Relaxed structures: F-43m InSb(110) on F-43m InP(110)

3 cells of InSb(110) on 4 of InP(110), with [1-1-2] along [1-10]; the film is strained by +4.1% and +4.1% in the plane and −2.7% along its normal. The learned potential PET-MAD placed the film on the substrate, for up to three pairs of terminations. DFT then relaxed up to 6 Å on each side of the interface, with the rest of the substrate held and the rest of the film rigid, and the same atoms of each slab alone.

The interface (74 In, 44 P and 30 Sb atoms), relaxed in r2SCAN+rVV10:
148
Lattice="8.3241 0 0 0 11.772 0 0 0 57.6" pbc="T T F"
P 2.079 4.235 6.99
P 6.241 4.235 6.99
P 2.079 10.121 6.99
P 6.241 10.121 6.99
In 4.16 5.468 7.652
In 8.322 5.468 7.652
In 4.16 11.354 7.652
In 8.322 11.354 7.652
In 2.084 2.93 9.211
In 6.246 2.93 9.211
In 2.084 8.816 9.211
In 6.246 8.816 9.211
P 0.002 1.466 9.311
P 4.164 1.466 9.311
P 0.002 7.352 9.311
P 4.164 7.352 9.311
P 2.082 4.383 11.345
P 6.244 4.383 11.345
P 2.082 10.269 11.345
P 6.244 10.269 11.345
In 0.002 5.865 11.405
In 4.164 5.865 11.405
In 0.002 11.752 11.405
In 4.164 11.752 11.405
P 0 1.472 13.451
P 4.162 1.472 13.451
In 2.081 2.943 13.451
In 6.243 2.943 13.451
P 0 7.358 13.451
P 4.162 7.358 13.451
In 2.081 8.829 13.451
In 6.243 8.829 13.451
In 0 0 15.532
In 4.162 0 15.532
P 2.081 4.415 15.532
P 6.243 4.415 15.532
In 0 5.886 15.532
In 4.162 5.886 15.532
P 2.081 10.3 15.532
P 6.243 10.3 15.532
P 0 1.472 17.613
P 4.162 1.472 17.613
In 2.081 2.943 17.613
In 6.243 2.943 17.613
P 0 7.358 17.613
P 4.162 7.358 17.613
In 2.081 8.829 17.613
In 6.243 8.829 17.613
In 0 0 19.694
In 4.162 0 19.694
P 2.081 4.415 19.694
P 6.243 4.415 19.694
In 0 5.886 19.694
In 4.162 5.886 19.694
P 2.081 10.3 19.694
P 6.243 10.3 19.694
P 0 1.472 21.775
P 4.162 1.472 21.775
In 2.081 2.943 21.775
In 6.243 2.943 21.775
P 0 7.358 21.775
P 4.162 7.358 21.775
In 2.081 8.829 21.775
In 6.243 8.829 21.775
In 4.153 5.798 23.788
In 8.274 5.81 23.824
P 2.094 10.361 23.835
P 6.288 10.378 23.81
In 4.188 0.044 23.886
In 0.034 0.072 23.872
P 6.209 4.306 23.949
P 2.055 4.363 23.899
P 4.151 7.459 25.667
P 8.263 7.324 25.844
In 1.991 8.766 25.803
In 6.223 8.89 25.848
P 0.049 1.499 25.995
P 4.133 1.382 26.08
In 6.239 2.888 26.145
In 2.166 2.994 26.077
In 4.475 6.28 27.849
In 8.091 11.633 27.912
In 0.381 6.062 28.036
P 6.007 10.178 28.034
P 2.488 4.618 28.072
P 6.529 4.661 28.067
P 1.713 9.916 28.066
In 3.862 11.507 28.078
In 5.664 8.15 29.698
Sb 0.575 8.323 29.835
In 0.554 0.736 30.369
In 3.393 3.892 30.388
Sb 3.361 1.075 30.484
Sb 6.067 4.942 30.555
In 2.023 7.792 32.361
Sb 4.777 8.731 32.389
In 7.614 3.72 32.553
Sb 1.918 4.884 32.569
In 4.754 11.564 32.557
Sb 7.405 0.893 32.698
Sb 3.382 0.902 34.735
In 3.434 3.809 34.735
Sb 6.157 4.826 34.735
In 6.209 7.733 34.735
Sb 0.607 8.75 34.735
In 0.659 11.657 34.735
Sb 7.544 0.902 36.98
In 7.596 3.809 36.98
Sb 1.995 4.826 36.98
In 2.047 7.733 36.98
Sb 4.769 8.75 36.98
In 4.821 11.657 36.98
Sb 3.382 0.902 39.224
In 3.434 3.809 39.225
Sb 6.157 4.826 39.224
In 6.209 7.733 39.225
Sb 0.607 8.75 39.224
In 0.659 11.657 39.225
Sb 7.544 0.902 41.469
In 7.596 3.809 41.469
Sb 1.995 4.826 41.469
In 2.047 7.733 41.469
Sb 4.769 8.75 41.469
In 4.821 11.657 41.469
Sb 3.382 0.902 43.714
In 3.434 3.809 43.714
Sb 6.157 4.826 43.714
In 6.209 7.733 43.714
Sb 0.607 8.75 43.714
In 0.659 11.657 43.714
Sb 7.544 0.902 45.959
In 7.596 3.809 45.959
Sb 1.995 4.826 45.959
In 2.047 7.733 45.959
Sb 4.769 8.75 45.959
In 4.821 11.657 45.959
Sb 3.336 0.93 48.186
In 3.406 3.826 48.245
Sb 6.111 4.854 48.186
In 6.181 7.75 48.245
Sb 0.561 8.778 48.186
In 0.631 11.674 48.245
In 7.964 3.526 49.84
In 2.415 7.45 49.84
In 5.189 11.374 49.84
Sb 7.662 0.799 50.635
Sb 2.113 4.723 50.635
Sb 4.887 8.647 50.635

The strained slab of F-43m InSb(110) alone (30 In and 30 Sb atoms), relaxed in r2SCAN+rVV10:
60
Lattice="8.3241 0 0 0 11.772 0 0 0 33.6" pbc="T T F"
Sb 3.482 0.838 6.502
Sb 6.257 4.76 6.501
Sb 0.705 8.686 6.504
In 3.789 3.563 7.303
In 6.562 7.486 7.303
In 1.014 11.412 7.303
In 7.531 3.866 8.889
In 1.982 7.789 8.89
In 4.757 11.714 8.889
Sb 7.474 0.964 8.958
Sb 1.924 4.887 8.958
Sb 4.699 8.812 8.958
Sb 3.36 0.939 11.188
In 3.412 3.846 11.188
Sb 6.135 4.863 11.188
In 6.187 7.77 11.188
Sb 0.586 8.787 11.188
In 0.638 11.694 11.188
Sb 7.522 0.939 13.432
In 7.574 3.846 13.433
Sb 1.973 4.863 13.432
In 2.025 7.77 13.433
Sb 4.748 8.787 13.432
In 4.8 11.694 13.433
Sb 3.36 0.939 15.677
In 3.412 3.846 15.678
Sb 6.135 4.863 15.677
In 6.187 7.77 15.678
Sb 0.586 8.787 15.677
In 0.638 11.694 15.678
Sb 7.522 0.939 17.922
In 7.574 3.846 17.922
Sb 1.973 4.863 17.922
In 2.025 7.77 17.922
Sb 4.748 8.787 17.922
In 4.8 11.694 17.922
Sb 3.36 0.939 20.167
In 3.412 3.846 20.167
Sb 6.135 4.863 20.167
In 6.187 7.77 20.167
Sb 0.586 8.787 20.167
In 0.638 11.694 20.167
Sb 7.522 0.939 22.412
In 7.574 3.846 22.412
Sb 1.973 4.863 22.412
In 2.025 7.77 22.412
Sb 4.748 8.787 22.412
In 4.8 11.694 22.412
Sb 3.314 0.967 24.639
Sb 6.089 4.891 24.639
Sb 0.54 8.815 24.639
In 3.384 3.863 24.698
In 6.159 7.787 24.698
In 0.609 11.711 24.698
In 7.942 3.563 26.293
In 2.393 7.487 26.293
In 5.168 11.411 26.293
Sb 7.64 0.836 27.088
Sb 2.091 4.76 27.088
Sb 4.866 8.684 27.088
